Relaxed crystal structures

K2PdBi2 (Cmcm), relaxed in PBE:
{"group": "Cmcm", "cell": {"a": 6.133, "b": 19.212, "c": 6.512}, "sites": [["Pd", "4c", 0, 1.0008, 0.25], ["Bi", "8f", 0, 0.1187, 0.0018], ["K", "4c", 0, 0.7083, 0.25], ["K", "4c", 0, 0.4498, 0.25]]}

Cs2PdBi2 (Cmcm), relaxed in PBE:
{"group": "Cmcm", "cell": {"a": 7.905, "b": 15.405, "c": 7.096}, "sites": [["Pd", "4a", 0, 0, 0], ["Bi", "8g", 0.1889, 0.0998, 0.25], ["Cs", "4c", 0, 0.3963, 0.25], ["Cs", "4c", 0, 0.8057, 0.25]]}

Zr3Pd3Bi4 (I-43d), relaxed in PBE:
{"group": "I-43d", "cell": {"a": 9.673}, "sites": [["Zr", "12a", 0.375, 0, 0.25], ["Pd", "12b", 0.875, 0, 0.25], ["Bi", "16c", 0.0939, 0.0939, 0.0939]]}

Zr3Ni3Bi4 (I-43d), no spin, relaxed in PBE:
{"group": "I-43d", "cell": {"a": 9.369}, "sites": [["Zr", "12a", 0.375, 0, 0.25], ["Ni", "12b", 0.875, 0, 0.25], ["Bi", "16c", 0.0852, 0.0852, 0.0852]]}

Zr3Pd4Bi4 (P-43m), relaxed in PBE:
{"group": "P-43m", "cell": {"a": 6.488}, "sites": [["Zr", "3c", 0, 0.5, 0.5], ["Bi", "1b", 0.5, 0.5, 0.5], ["Bi", "3d", 0.5, 0, 0], ["Pd", "4e", 0.2575, 0.2575, 0.2575]]}

Zr3Pd4Bi4 (Cm), relaxed in PBE:
{"group": "Cm", "cell": {"a": 15.245, "b": 4.605, "c": 7.92, "beta": 100.73}, "sites": [["Zr", "2a", 0.75, 0, 0.25], ["Zr", "2a", 0.4964, 0, 0.5052], ["Zr", "2a", 0.247, 0, 0.7542], ["Bi", "2a", 0.119, 0, 0.364], ["Bi", "2a", 0.8727, 0, 0.6404], ["Bi", "2a", 0.6174, 0, 0.8836], ["Bi", "2a", 0.3839, 0, 0.1228], ["Pd", "2a", 0.9313, 0, 0.3304], ["Pd", "2a", 0.6839, 0, 0.5641], ["Pd", "2a", 0.4305, 0, 0.8], ["Pd", "2a", 0.197, 0, 0.0672]]}

Cs2PdBi2 (P4/mmm), relaxed in PBE:
{"group": "P4/mmm", "cell": {"a": 10.898, "c": 7.992}, "sites": [["Pd", "4l", 0.1903, 0, 0], ["Bi", "8r", 0.2129, 0.2129, 0.1894], ["Cs", "1b", 0, 0, 0.5], ["Cs", "1c", 0.5, 0.5, 0], ["Cs", "2f", 0, 0.5, 0], ["Cs", "4o", 0.1985, 0.5, 0.5]]}
